Relaxed structures: amorphous Si0.9Ge0.1O2 on GaN

The learned potential PET-MAD made the insulator by melting and quenching. DFT then relaxed each cell, the stacks only partly.

A periodic stack with two interfaces, and hydrogen caps where the channel is cut (Ga120Ge4H18N120O89Si36), relaxed in r2SCAN:
387
Lattice="9.5674 5.5237 0 -9.5674 5.5237 0 0 0 47.3959" pbc="T T T"
Ga -1.53 2.762 0.033
Ga -0.036 5.505 0.049
Ga 1.669 2.82 0.109
Ga 1.625 8.239 0.052
Ga -1.584 8.353 0.059
Ga 0 0.041 0.161
Ga -6.356 5.535 0.26
Ga 4.792 8.274 0.269
N 4.856 4.671 0.516
N -3.161 1.862 0.603
N 1.607 4.656 0.638
N 7.941 4.709 0.643
N 3.203 7.348 0.643
N -6.302 7.365 0.622
N -3.153 7.383 0.618
N 0.017 7.365 0.643
N 1.601 10.108 0.631
N 0.081 1.862 0.731
N -4.779 4.598 0.681
N -1.636 4.578 0.675
Ga 4.796 4.615 2.485
Ga 0.01 1.851 2.648
Ga 3.211 1.864 2.604
Ga -1.604 4.6 2.604
Ga 1.604 4.624 2.582
Ga 7.948 4.621 2.593
Ga 3.181 7.344 2.607
Ga 6.397 7.345 2.592
Ga -3.194 7.372 2.559
Ga -0.005 7.359 2.6
Ga 1.588 10.117 2.64
Ga -4.768 4.607 2.66
N 0 0 3.237
N -4.784 2.762 3.237
N -1.595 2.762 3.237
N 1.595 2.762 3.237
N 4.784 2.762 3.237
N -6.378 5.524 3.237
N -3.189 5.524 3.237
N 0 5.524 3.237
N 3.189 5.524 3.237
N 6.378 5.524 3.237
N -1.595 8.286 3.237
N 1.595 8.286 3.237
Ga 0 0 5.194
Ga -4.784 2.762 5.194
Ga -1.595 2.762 5.194
Ga 1.595 2.762 5.194
Ga 4.784 2.762 5.194
Ga -6.378 5.524 5.194
Ga -3.189 5.524 5.194
Ga 0 5.524 5.194
Ga 3.189 5.524 5.194
Ga 6.378 5.524 5.194
Ga -1.595 8.286 5.194
Ga 1.595 8.286 5.194
N -3.189 1.841 5.835
N 0 1.841 5.835
N 3.189 1.841 5.835
N -7.973 4.603 5.835
N -4.784 4.603 5.835
N -1.595 4.603 5.835
N 1.595 4.603 5.835
N 4.784 4.603 5.835
N 7.973 4.603 5.835
N -3.189 7.365 5.835
N 0 7.365 5.835
N 3.189 7.365 5.835
Ga -3.189 1.841 7.792
Ga 0 1.841 7.792
Ga 3.189 1.841 7.792
Ga -7.973 4.603 7.792
Ga -4.784 4.603 7.792
Ga -1.595 4.603 7.792
Ga 1.595 4.603 7.792
Ga 4.784 4.603 7.792
Ga 7.973 4.603 7.792
Ga -3.189 7.365 7.792
Ga 0 7.365 7.792
Ga 3.189 7.365 7.792
N 0 0 8.432
N -4.784 2.762 8.432
N -1.595 2.762 8.432
N 1.595 2.762 8.432
N 4.784 2.762 8.432
N -6.378 5.524 8.432
N -3.189 5.524 8.432
N 0 5.524 8.432
N 3.189 5.524 8.432
N 6.378 5.524 8.432
N -1.595 8.286 8.432
N 1.595 8.286 8.432
Ga 0 0 10.389
Ga -4.784 2.762 10.389
Ga -1.595 2.762 10.389
Ga 1.595 2.762 10.389
Ga 4.784 2.762 10.389
Ga -6.378 5.524 10.389
Ga -3.189 5.524 10.389
Ga 0 5.524 10.389
Ga 3.189 5.524 10.389
Ga 6.378 5.524 10.389
Ga -1.595 8.286 10.389
Ga 1.595 8.286 10.389
N -3.189 1.841 11.029
N 0 1.841 11.029
N 3.189 1.841 11.029
N -7.973 4.603 11.029
N -4.784 4.603 11.029
N -1.595 4.603 11.029
N 1.595 4.603 11.029
N 4.784 4.603 11.029
N 7.973 4.603 11.029
N -3.189 7.365 11.029
N 0 7.365 11.029
N 3.189 7.365 11.029
H -3.189 1.841 12.049
H 0 1.841 12.049
H 3.189 1.841 12.049
H -7.973 4.603 12.049
H -1.595 4.603 12.049
H 4.784 4.603 12.049
H -3.189 7.365 12.049
H 0 7.365 12.049
H 3.189 7.365 12.049
H -3.189 1.841 16.009
H 0 1.841 16.009
H 3.189 1.841 16.009
H -7.973 4.603 16.009
H -1.595 4.603 16.009
H 4.784 4.603 16.009
H -3.189 7.365 16.009
H 0 7.365 16.009
H 3.189 7.365 16.009
N -3.189 1.841 17.029
N 0 1.841 17.029
N 3.189 1.841 17.029
N -7.973 4.603 17.029
N -4.784 4.603 17.029
N -1.595 4.603 17.029
N 1.595 4.603 17.029
N 4.784 4.603 17.029
N 7.973 4.603 17.029
N -3.189 7.365 17.029
N 0 7.365 17.029
N 3.189 7.365 17.029
Ga 0 0 17.669
Ga -4.784 2.762 17.669
Ga -1.595 2.762 17.669
Ga 1.595 2.762 17.669
Ga 4.784 2.762 17.669
Ga -6.378 5.524 17.669
Ga -3.189 5.524 17.669
Ga 0 5.524 17.669
Ga 3.189 5.524 17.669
Ga 6.378 5.524 17.669
Ga -1.595 8.286 17.669
Ga 1.595 8.286 17.669
N 0 0 19.626
N -4.784 2.762 19.626
N -1.595 2.762 19.626
N 1.595 2.762 19.626
N 4.784 2.762 19.626
N -6.378 5.524 19.626
N -3.189 5.524 19.626
N 0 5.524 19.626
N 3.189 5.524 19.626
N 6.378 5.524 19.626
N -1.595 8.286 19.626
N 1.595 8.286 19.626
Ga -3.189 1.841 20.266
Ga 0 1.841 20.266
Ga 3.189 1.841 20.266
Ga -7.973 4.603 20.266
Ga -4.784 4.603 20.266
Ga -1.595 4.603 20.266
Ga 1.595 4.603 20.266
Ga 4.784 4.603 20.266
Ga 7.973 4.603 20.266
Ga -3.189 7.365 20.266
Ga 0 7.365 20.266
Ga 3.189 7.365 20.266
N -3.189 1.841 22.223
N 0 1.841 22.223
N 3.189 1.841 22.223
N -7.973 4.603 22.223
N -4.784 4.603 22.223
N -1.595 4.603 22.223
N 1.595 4.603 22.223
N 4.784 4.603 22.223
N 7.973 4.603 22.223
N -3.189 7.365 22.223
N 0 7.365 22.223
N 3.189 7.365 22.223
Ga 0 0 22.863
Ga -4.784 2.762 22.863
Ga -1.595 2.762 22.863
Ga 1.595 2.762 22.863
Ga 4.784 2.762 22.863
Ga -6.378 5.524 22.863
Ga -3.189 5.524 22.863
Ga 0 5.524 22.863
Ga 3.189 5.524 22.863
Ga 6.378 5.524 22.863
Ga -1.595 8.286 22.863
Ga 1.595 8.286 22.863
N 0 0 24.82
N -4.784 2.762 24.82
N -1.595 2.762 24.82
N 1.595 2.762 24.82
N 4.784 2.762 24.82
N -6.378 5.524 24.82
N -3.189 5.524 24.82
N 0 5.524 24.82
N 3.189 5.524 24.82
N 6.378 5.524 24.82
N -1.595 8.286 24.82
N 1.595 8.286 24.82
Ga 1.582 4.615 25.394
Ga 4.784 4.594 25.447
Ga -0.012 7.378 25.419
Ga -3.191 1.842 25.484
Ga -0.014 1.832 25.461
Ga -4.791 4.616 25.459
Ga -1.592 4.616 25.52
Ga -6.367 7.365 25.458
Ga -3.209 7.353 25.473
Ga 3.202 7.374 25.51
Ga -1.586 10.112 25.486
Ga 1.608 10.112 25.533
N 1.524 4.635 27.302
N -0.079 7.425 27.311
N -3.179 1.843 27.435
N -0.003 1.815 27.43
N 3.151 1.892 27.424
N 4.775 4.58 27.368
N -4.855 4.66 27.361
N -3.317 7.304 27.395
N -1.579 10.073 27.434
N -1.566 4.642 27.524
N 3.244 7.356 27.522
N 1.635 10.051 27.543
Ga 1.56 2.82 27.808
Ga 3.183 5.443 28.002
Ga 6.38 5.505 27.993
Ga -1.574 2.752 28.138
Ga 4.756 2.787 28.099
Ga -4.702 2.876 28.109
Ga 0.038 5.653 28.052
Ga 1.542 8.12 28.088
Ga -1.703 8.192 28.055
Ga 0.004 11.001 28.116
Ga -3.241 5.443 28.155
Ga -6.38 5.582 28.156
O -3.776 3.87 29.52
O 1.018 6.577 29.456
O 2.785 4.711 29.649
O -2.061 7.206 29.621
O 6.405 5.052 29.713
O -5.935 6.146 29.847
O -1.496 2.706 29.936
O -9.257 5.642 29.872
O 4.831 2.936 30.054
Si 2.153 5.939 30.509
O 3.254 7.137 30.584
Si -2.825 3.182 30.736
O -0.425 8.76 30.653
Si 5.639 4.306 30.891
Si -5.283 7.106 30.95
Si -1.727 7.89 31.078
Si 0.284 10.149 31.107
O 5.988 7.453 31.397
O 1.781 9.711 31.513
O -4.075 6.365 31.694
O -2.844 8.916 31.673
O -2.43 4.324 31.787
O 4.716 5.217 31.788
O 1.559 5.516 31.935
O 3.319 2.305 32.038
Ge 4.361 7.1 32.021
O -1.554 6.739 32.186
O 8.996 5.207 32.346
O -5.464 3.357 32.466
Si -2.803 5.72 32.494
Si -6.822 4.101 32.827
O 0.877 1.788 32.867
Si 2.447 1.638 33.232
O -6.559 5.648 33.254
Si -0.277 0.802 33.462
Si 2.15 5.626 33.47
O 3.399 6.649 33.453
O -1.618 1.557 33.883
O 2.559 4.17 34.022
O -3.064 5.564 34.051
O 1.84 9.025 34.061
O 0.968 6.166 34.46
O -9.185 5.62 34.766
O 2.556 2.016 34.867
O -3.15 3.211 35.23
Si -2.465 1.774 35.252
Si 1.253 9.877 35.294
O -1.001 4.625 35.405
Si -2.655 4.771 35.44
O 5.986 6.142 35.395
Si 2.822 3.616 35.622
O 4.349 4.187 35.767
Si 0.351 5.406 35.764
O -7.032 5 36.119
O 1.517 4.393 36.31
O 0.216 9.08 36.253
O -1.456 1.559 36.492
Si 5.19 5.304 36.513
Ge -7.25 6.653 36.567
O -3.251 5.425 36.734
O -0.033 6.502 36.927
O 3.061 2.57 37.076
O 2.195 7.803 37.148
Si 0.598 7.926 37.31
O 4.186 6.229 37.36
O 0.892 0.953 37.558
O 6.187 4.783 37.697
Si -0.623 1.366 37.833
Si 3.177 7.1 38.189
O -0.726 2.764 38.614
O 8.313 5.749 38.807
O 0.313 8.363 38.863
O 3.938 8.356 38.905
Si 6.745 5.465 39.046
O 2.283 6.141 39.211
O 6.049 6.831 39.577
O -2.868 4.007 39.709
O -0.297 4.982 39.72
Si -1.263 3.685 39.784
Ge -4.19 2.875 39.862
Si 1.125 5.574 40.213
O 6.498 4.489 40.307
Si 0.621 8.406 40.443
O 2.063 9.001 40.916
O 1.795 4.342 41.078
O 0.643 6.89 41.057
O -0.526 9.356 41.098
O -1.066 2.867 41.201
O -4.887 3.151 41.464
O 4.332 3.745 41.5
Si 5.796 4.313 41.73
O 2.803 1.803 41.893
Si 2.821 3.445 41.912
Si 3.203 8.95 42.054
O -2.686 8.87 42.521
Si -1.19 9.527 42.544
O 5.584 5.63 42.679
Si -1.187 2.894 42.787
O -6.418 4.861 42.825
Si -5.964 6.383 42.96
O -4.352 6.522 43.03
O 2.924 7.858 43.249
O -0.944 4.409 43.284
O 8.06 5.416 43.329
O 0.053 1.986 43.433
O -2.557 2.225 43.371
O 2.541 3.825 43.495
O 0.088 9.072 43.465
Si 6.654 6.191 43.765
O 0.83 6.406 43.866
O -1.743 6.753 44.087
Si -0.566 5.654 44.236
Si 2.109 7.177 44.443
Ge -3.436 6.73 44.525
O -6.435 6.928 44.456
Si 2.672 2.921 44.799
Si 0.018 1.585 44.976
Si 0.168 9.403 45.01
O 6.218 5.883 45.296
O -3.931 8.131 45.428
O -9.163 5.513 45.458
O 2.943 6.373 45.526
O 1.526 8.518 45.482
O 1.246 2.506 45.612
O -3.642 5.349 45.609
O -0.352 5.098 45.725
O -1.279 2 45.778
O -1.08 8.881 45.793
O 3.318 3.678 46.048
Ga 4.853 2.841 47.108
Ga 3.204 5.447 47.121
Ga 6.391 5.606 47.123
Ga -3.184 5.539 47.359

A periodic stack with two interfaces, and hydrogen caps where the channel is cut (Ga120Ge4H18N120O89Si36), relaxed in r2SCAN:
387
Lattice="9.5674 5.5237 0 -9.5674 5.5237 0 0 0 46.0134" pbc="T T T"
Ga 0.082 0.055 0.013
Ga 0.018 5.541 0.056
Ga -3.205 5.557 0.076
Ga 3.211 5.566 0.06
Ga 4.833 8.242 0.124
Ga 1.67 8.287 0.145
N -3.108 1.822 0.635
N 0.024 1.896 0.571
N 3.205 1.865 0.569
N -4.826 4.619 0.618
N 4.81 4.617 0.608
N -3.17 7.424 0.617
N 0.04 7.369 0.643
N -1.523 10.124 0.574
N -7.977 4.605 0.726
N -1.582 4.646 0.652
N 1.596 4.622 0.67
N 3.237 7.356 0.771
Ga 3.19 1.847 2.54
Ga -3.172 1.833 2.589
Ga 0.008 1.855 2.554
Ga -7.971 4.609 2.631
Ga -4.801 4.61 2.58
Ga -1.59 4.606 2.601
Ga 1.594 4.602 2.596
Ga 4.788 4.602 2.568
Ga -3.19 7.383 2.572
Ga 0.001 7.366 2.598
Ga -1.582 10.124 2.555
Ga 3.194 7.359 2.657
N 0 0 3.237
N -4.784 2.762 3.237
N -1.595 2.762 3.237
N 1.595 2.762 3.237
N 4.784 2.762 3.237
N -6.378 5.524 3.237
N -3.189 5.524 3.237
N 0 5.524 3.237
N 3.189 5.524 3.237
N 6.378 5.524 3.237
N -1.595 8.286 3.237
N 1.595 8.286 3.237
Ga 0 0 5.194
Ga -4.784 2.762 5.194
Ga -1.595 2.762 5.194
Ga 1.595 2.762 5.194
Ga 4.784 2.762 5.194
Ga -6.378 5.524 5.194
Ga -3.189 5.524 5.194
Ga 0 5.524 5.194
Ga 3.189 5.524 5.194
Ga 6.378 5.524 5.194
Ga -1.595 8.286 5.194
Ga 1.595 8.286 5.194
N -3.189 1.841 5.835
N 0 1.841 5.835
N 3.189 1.841 5.835
N -7.973 4.603 5.835
N -4.784 4.603 5.835
N -1.595 4.603 5.835
N 1.595 4.603 5.835
N 4.784 4.603 5.835
N 7.973 4.603 5.835
N -3.189 7.365 5.835
N 0 7.365 5.835
N 3.189 7.365 5.835
Ga -3.189 1.841 7.792
Ga 0 1.841 7.792
Ga 3.189 1.841 7.792
Ga -7.973 4.603 7.792
Ga -4.784 4.603 7.792
Ga -1.595 4.603 7.792
Ga 1.595 4.603 7.792
Ga 4.784 4.603 7.792
Ga 7.973 4.603 7.792
Ga -3.189 7.365 7.792
Ga 0 7.365 7.792
Ga 3.189 7.365 7.792
N 0 0 8.432
N -4.784 2.762 8.432
N -1.595 2.762 8.432
N 1.595 2.762 8.432
N 4.784 2.762 8.432
N -6.378 5.524 8.432
N -3.189 5.524 8.432
N 0 5.524 8.432
N 3.189 5.524 8.432
N 6.378 5.524 8.432
N -1.595 8.286 8.432
N 1.595 8.286 8.432
Ga 0 0 10.389
Ga -4.784 2.762 10.389
Ga -1.595 2.762 10.389
Ga 1.595 2.762 10.389
Ga 4.784 2.762 10.389
Ga -6.378 5.524 10.389
Ga -3.189 5.524 10.389
Ga 0 5.524 10.389
Ga 3.189 5.524 10.389
Ga 6.378 5.524 10.389
Ga -1.595 8.286 10.389
Ga 1.595 8.286 10.389
N -3.189 1.841 11.029
N 0 1.841 11.029
N 3.189 1.841 11.029
N -7.973 4.603 11.029
N -4.784 4.603 11.029
N -1.595 4.603 11.029
N 1.595 4.603 11.029
N 4.784 4.603 11.029
N 7.973 4.603 11.029
N -3.189 7.365 11.029
N 0 7.365 11.029
N 3.189 7.365 11.029
H -3.189 1.841 12.049
H 0 1.841 12.049
H 3.189 1.841 12.049
H -7.973 4.603 12.049
H -1.595 4.603 12.049
H 4.784 4.603 12.049
H -3.189 7.365 12.049
H 0 7.365 12.049
H 3.189 7.365 12.049
H -3.189 1.841 16.009
H 0 1.841 16.009
H 3.189 1.841 16.009
H -7.973 4.603 16.009
H -1.595 4.603 16.009
H 4.784 4.603 16.009
H -3.189 7.365 16.009
H 0 7.365 16.009
H 3.189 7.365 16.009
N -3.189 1.841 17.029
N 0 1.841 17.029
N 3.189 1.841 17.029
N -7.973 4.603 17.029
N -4.784 4.603 17.029
N -1.595 4.603 17.029
N 1.595 4.603 17.029
N 4.784 4.603 17.029
N 7.973 4.603 17.029
N -3.189 7.365 17.029
N 0 7.365 17.029
N 3.189 7.365 17.029
Ga 0 0 17.669
Ga -4.784 2.762 17.669
Ga -1.595 2.762 17.669
Ga 1.595 2.762 17.669
Ga 4.784 2.762 17.669
Ga -6.378 5.524 17.669
Ga -3.189 5.524 17.669
Ga 0 5.524 17.669
Ga 3.189 5.524 17.669
Ga 6.378 5.524 17.669
Ga -1.595 8.286 17.669
Ga 1.595 8.286 17.669
N 0 0 19.626
N -4.784 2.762 19.626
N -1.595 2.762 19.626
N 1.595 2.762 19.626
N 4.784 2.762 19.626
N -6.378 5.524 19.626
N -3.189 5.524 19.626
N 0 5.524 19.626
N 3.189 5.524 19.626
N 6.378 5.524 19.626
N -1.595 8.286 19.626
N 1.595 8.286 19.626
Ga -3.189 1.841 20.266
Ga 0 1.841 20.266
Ga 3.189 1.841 20.266
Ga -7.973 4.603 20.266
Ga -4.784 4.603 20.266
Ga -1.595 4.603 20.266
Ga 1.595 4.603 20.266
Ga 4.784 4.603 20.266
Ga 7.973 4.603 20.266
Ga -3.189 7.365 20.266
Ga 0 7.365 20.266
Ga 3.189 7.365 20.266
N -3.189 1.841 22.223
N 0 1.841 22.223
N 3.189 1.841 22.223
N -7.973 4.603 22.223
N -4.784 4.603 22.223
N -1.595 4.603 22.223
N 1.595 4.603 22.223
N 4.784 4.603 22.223
N 7.973 4.603 22.223
N -3.189 7.365 22.223
N 0 7.365 22.223
N 3.189 7.365 22.223
Ga 0 0 22.863
Ga -4.784 2.762 22.863
Ga -1.595 2.762 22.863
Ga 1.595 2.762 22.863
Ga 4.784 2.762 22.863
Ga -6.378 5.524 22.863
Ga -3.189 5.524 22.863
Ga 0 5.524 22.863
Ga 3.189 5.524 22.863
Ga 6.378 5.524 22.863
Ga -1.595 8.286 22.863
Ga 1.595 8.286 22.863
N 0 0 24.82
N -4.784 2.762 24.82
N -1.595 2.762 24.82
N 1.595 2.762 24.82
N 4.784 2.762 24.82
N -6.378 5.524 24.82
N -3.189 5.524 24.82
N 0 5.524 24.82
N 3.189 5.524 24.82
N 6.378 5.524 24.82
N -1.595 8.286 24.82
N 1.595 8.286 24.82
Ga -7.967 4.608 25.441
Ga -4.776 4.614 25.425
Ga 6.378 7.348 25.45
Ga 3.187 7.366 25.408
Ga 0.007 1.833 25.5
Ga 3.191 1.861 25.466
Ga -1.589 4.6 25.478
Ga 1.568 4.594 25.463
Ga 4.784 4.595 25.465
Ga 7.931 4.608 25.489
Ga -3.183 7.357 25.514
Ga -0.004 7.356 25.486
N -4.777 4.619 27.346
N 3.18 7.37 27.345
N 3.194 1.878 27.399
N -1.577 4.546 27.408
N -7.96 4.607 27.402
N 1.49 4.564 27.39
N 4.706 4.553 27.388
N 6.33 7.326 27.381
N 0.011 1.745 27.513
N 7.789 4.633 27.468
N -3.138 7.32 27.521
N 0.011 7.363 27.477
Ga -4.802 2.777 27.86
Ga 3.096 5.484 27.911
Ga -1.604 2.692 28.023
Ga -6.35 5.564 27.967
Ga 1.636 8.29 27.974
Ga -0.072 10.899 28.008
Ga 1.608 2.752 28.129
Ga -3.163 5.437 28.106
Ga -4.772 8.259 28.106
Ga -1.557 8.332 28.134
Ga -0.037 5.493 28.163
Ga 6.137 5.56 28.22
O -0.244 9.448 29.411
O 2.72 5.764 29.641
O -6.099 5.769 29.723
O -1.99 2.46 29.794
O -4.735 2.951 29.787
O 1.585 2.916 29.932
O -3.093 4.887 29.868
O 5.364 5.673 29.941
O -4.6 8.375 29.924
O -0.378 5.688 29.952
O 2.151 8.627 30.018
Si -3.142 3.383 30.399
O -2.188 7.575 30.49
Si 3.916 5.649 30.705
Si 0.654 9.048 30.695
Si 3.596 8.483 30.91
Si -0.97 6.61 31.105
Si -3.691 7.864 31.149
Si -5.732 5.875 31.263
Ge 2.358 3.049 31.461
O 0.165 7.745 31.483
O 3.716 7.049 31.622
O 0.807 10.362 31.599
O 3.531 4.379 31.681
O -4.264 6.437 31.67
O -5.854 4.303 31.784
O -3.356 3.037 31.957
O -6.704 6.957 31.986
O -3.564 8.841 32.444
O -1.501 5.901 32.47
O 1.21 3.321 32.746
O 6.435 5.987 32.766
Si -2.741 2.01 33.065
O -1.182 2.384 33.099
Si 0.668 10.413 33.218
O -0.643 9.534 33.536
Ge 5.831 4.59 33.637
Si 0.304 2.416 33.719
O 0.658 0.839 33.836
O 1.96 9.662 33.81
Si -1.434 5.854 34.105
O 0.119 5.517 34.431
O -3.324 2.31 34.529
O 4.37 4.861 34.565
O -4.979 4.305 34.657
O -1.693 7.34 34.702
O -2.437 4.764 34.836
Si -1.353 8.909 34.852
O 6.828 4.183 35.01
Ge -6.586 4.707 35.072
O 0.43 3.08 35.211
Si -3.634 3.695 35.282
O -6.487 6.401 35.404
Si 0.715 4.633 35.644
O 2.259 4.93 35.998
Si 3.833 4.538 36.073
O -0.419 9.298 36.102
O 3.96 2.988 36.478
O 2.276 9.501 36.471
O -4.011 3.154 36.785
Si -6.217 7.088 36.84
O -0.113 5.121 36.943
Si 0.809 9.29 37.121
O 4.594 5.263 37.322
O 1.921 1.662 37.625
O -2.686 5.385 37.617
O -5.145 6.297 37.767
O 0.792 7.847 37.829
Si -1.183 5.051 38.114
Si -4.682 2.749 38.226
O 3.339 7.78 38.217
O 0.67 10.457 38.236
Si -3.984 5.557 38.611
O -1.056 3.537 38.676
Si 1.235 0.785 38.81
Si 5.055 5.444 38.881
Si 1.915 7.555 38.948
O 5.571 6.993 38.956
O -4.525 4.107 39.09
O 6.329 4.611 39.41
O -0.887 5.943 39.422
O 1.676 6.052 39.494
O -0.05 1.448 39.562
O 3.845 4.917 39.893
O -3.419 6.338 39.904
Si -0.325 2.976 39.976
O -7.191 6.397 39.999
O 1.722 8.641 40.111
O 1.428 3.416 40.177
O -1.686 8.258 40.167
Si 2.322 4.938 40.442
Si -1.91 6.691 40.426
Si -2.628 9.43 40.736
Si 2.131 2.043 41.088
O -0.963 3.434 41.341
O 3.358 2.801 41.712
O 5.784 3.369 41.706
O 7.882 4.746 41.728
Si 1.678 8.67 41.721
O 1.94 5.143 41.972
O -1.602 6.33 41.982
O 3.182 8.224 42.148
O 1.046 1.611 42.17
O -3.514 4.072 42.199
O 0.541 7.651 42.195
O 1.359 10.163 42.231
O -4.595 6.467 42.256
O 6.995 6.972 42.296
Ge -2.154 3.083 42.633
Si -4.824 8.029 42.564
Si 7.522 5.637 43.037
Si -0.588 6.97 43.116
Si -4.161 5.215 43.156
Si -8.593 5.866 43.187
Si 1.72 4.943 43.585
Si 3.534 8.587 43.691
O -5.586 4.678 43.789
O 9.012 5.767 43.796
O 0.231 5.75 43.977
O 4.629 2.814 44.105
O 1.536 3.455 44.129
O -1.286 7.958 44.142
O -1.434 3.163 44.176
O 6.525 5.152 44.167
O -3.133 5.622 44.292
O 2.905 5.736 44.285
O 4.794 7.854 44.344
O 2.099 8.547 44.418
O -7.802 6.085 44.563
Ga 1.625 2.809 45.871
Ga 4.798 2.79 45.929
Ga -6.471 5.538 45.922
Ga -1.544 8.271 45.946
Ga -1.58 2.82 45.969
Ga 6.413 5.504 45.96
